Relaxed surfaces of Cs4AgAu3 (Im-3m)

Miller indices refer to the conventional cell with roughly a = 8.7 Å. A slab's termination, or an adsorbate's site, needn't be the most stable one. Unless it was free, the lattice is the bulk crystal's, which may come from another functional.

A (110) slab (3 Ag, 9 Au and 12 Cs atoms), relaxed in r2SCAN with the first 8 atoms held:
24
Lattice="7.462 0 0 -2.4873 7.0353 0 0 0 31.6118" pbc="T T F"
Ag 0 0 14.283
Cs 3.731 0 14.283
Cs -1.244 3.518 14.283
Au 2.487 3.518 14.283
Cs 1.244 1.759 17.329
Au 4.975 1.759 17.329
Au 0 5.276 17.329
Cs 3.731 5.276 17.329
Ag 2.487 3.518 8.148
Cs 3.731 0 8.197
Cs -1.244 3.518 8.197
Au 0 0 8.37
Cs 1.257 1.778 11.236
Au 4.986 1.751 11.194
Au -0.011 5.284 11.194
Cs 3.718 5.257 11.236
Cs 3.731 0 20.348
Cs -1.244 3.518 20.348
Au 0 0 20.441
Ag 2.487 3.518 20.47
Au 4.92 1.798 23.255
Au 0.055 5.238 23.255
Cs 1.211 1.713 23.47
Cs 3.763 5.322 23.47

A (211) slab (3 Ag, 9 Au and 12 Cs atoms), relaxed in r2SCAN with the first 12 atoms held:
24
Lattice="7.462 0 0 0 12.1854 0 0 0 26.9329" pbc="T T F"
Cs 1.244 3.046 11.708
Au 4.975 3.046 11.708
Cs 1.244 9.139 11.708
Au 4.975 9.139 11.708
Ag 2.487 0 13.466
Cs 6.218 0 13.466
Au 2.487 6.093 13.466
Cs 6.218 6.093 13.466
Au 0 3.046 15.225
Cs 3.731 3.046 15.225
Au 0 9.139 15.225
Cs 3.731 9.139 15.225
Cs 6.755 2.925 8.149
Au 3.054 3.018 8.446
Ag 0.055 6.115 9.907
Cs 3.899 12.148 9.914
Cs 3.815 6.085 9.964
Au 0.151 0.04 10.115
Au 4.824 0.04 16.818
Cs 1.16 6.085 16.969
Ag 4.92 6.115 17.026
Cs 1.075 12.148 17.019
Au 1.92 3.018 18.487
Cs 5.682 2.925 18.784

A (110) slab (3 Ag, 9 Au and 12 Cs atoms), relaxed in r2SCAN:
24
Lattice="7.462 0 0 -2.4873 7.0353 0 0 0 34.6581" pbc="T T F"
Cs 2.939 4.879 7.948
Au -0.843 5.648 8.665
Ag 4.746 6.306 10.736
Cs -0.758 3.219 11.161
Au 3.064 3.944 11.25
Cs 3.541 0.133 11.285
Cs 1.407 1.816 14.267
Au 5.104 1.88 14.275
Au 0.174 5.292 14.286
Cs 3.928 5.412 14.317
Cs 3.959 0.052 17.329
Au 0.262 0.183 17.329
Ag 2.558 3.508 17.329
Cs -1.148 3.624 17.329
Cs 3.928 5.412 20.341
Cs 1.407 1.816 20.391
Au 5.104 1.88 20.383
Au 0.174 5.292 20.372
Cs 3.541 0.133 23.373
Au 3.064 3.944 23.409
Cs -0.758 3.219 23.497
Ag 4.746 6.306 23.922
Au -0.843 5.648 25.994
Cs 2.939 4.879 26.71

A (321) slab (5 Ag, 15 Au and 20 Cs atoms), relaxed in r2SCAN with the first 12 atoms held:
40
Lattice="7.462 0 0 -2.4873 18.6135 0 0 0 27.8941" pbc="T T F"
Au 2.487 7.312 12.796
Cs 6.218 7.312 12.796
Cs 1.244 16.619 12.796
Au 4.975 16.619 12.796
Ag 0 3.989 13.947
Cs 3.731 3.989 13.947
Cs -1.244 13.295 13.947
Au 2.487 13.295 13.947
Cs 1.244 0.665 15.098
Au 4.975 0.665 15.098
Au 0 9.972 15.098
Cs 3.731 9.972 15.098
Cs 4.494 2.053 8.131
Au 0.86 1.798 8.751
Cs 4.004 7.864 9.31
Cs -1.099 17.068 9.257
Ag 2.604 17.237 9.33
Au 0.259 7.986 9.477
Cs 1.182 4.737 10.479
Au 4.913 4.628 10.581
Cs 3.731 13.957 10.55
Au 0.031 13.978 10.657
Au 2.528 1.346 11.204
Cs 1.016 10.647 11.648
Ag 4.742 10.598 11.635
Cs 6.282 1.261 11.719
Au 5.252 6.717 16.217
Cs 3.472 16.011 16.183
Cs 1.493 6.66 16.255
Ag -0.367 15.565 16.92
Au 2.395 3.316 17.22
Cs 6.15 3.351 17.446
Cs 1.599 12.525 17.436
Au 5.467 13.132 17.388
Au 4.741 18.602 18.375
Cs 6.003 9.52 18.502
Cs 3.475 0.185 18.6
Ag 2.301 9.201 18.711
Au 1.36 15.459 19.222
Cs 5.128 15.438 20.04

A (111) slab (5 Ag, 15 Au and 20 Cs atoms), relaxed in r2SCAN with the first 16 atoms held:
40
Lattice="12.1854 0 0 6.0927 10.5529 0 0 0 30.0604" pbc="T T F"
Cs 0 0 13.165
Cs 6.093 0 13.165
Cs 3.046 5.276 13.165
Cs 9.139 5.276 13.165
Au 3.046 1.759 14.408
Au 9.139 1.759 14.408
Au 6.093 7.035 14.408
Ag 12.185 7.035 14.408
Cs 6.093 3.518 15.652
Cs 12.185 3.518 15.652
Cs 9.139 8.794 15.652
Cs 15.232 8.794 15.652
Ag 0 0 16.896
Au 6.093 0 16.896
Au 3.046 5.276 16.896
Au 9.139 5.276 16.896
Cs 9.234 8.739 8.15
Ag 6.229 10.474 9.32
Au 9.111 5.541 9.597
Au 11.943 10.445 9.597
Cs 9.128 1.765 10.281
Cs 12.218 7.016 10.644
Cs 2.996 1.74 10.733
Cs 6.084 7.088 10.733
Ag 6.094 3.517 11.796
Au 9.169 8.777 11.818
Au 12.22 3.559 11.962
Au 15.213 8.743 11.962
Cs 9.104 1.779 17.935
Cs 12.33 6.952 18.117
Cs 3.097 1.937 18.207
Cs 5.964 6.902 18.207
Au 12.108 3.471 19.234
Au 15.234 8.884 19.234
Au 9.041 8.851 19.486
Ag 6.41 3.334 19.738
Cs 9.359 5.307 20.601
Cs 12.269 10.347 20.601
Cs 11.654 0.307 20.807
Au 8.54 2.105 21.377
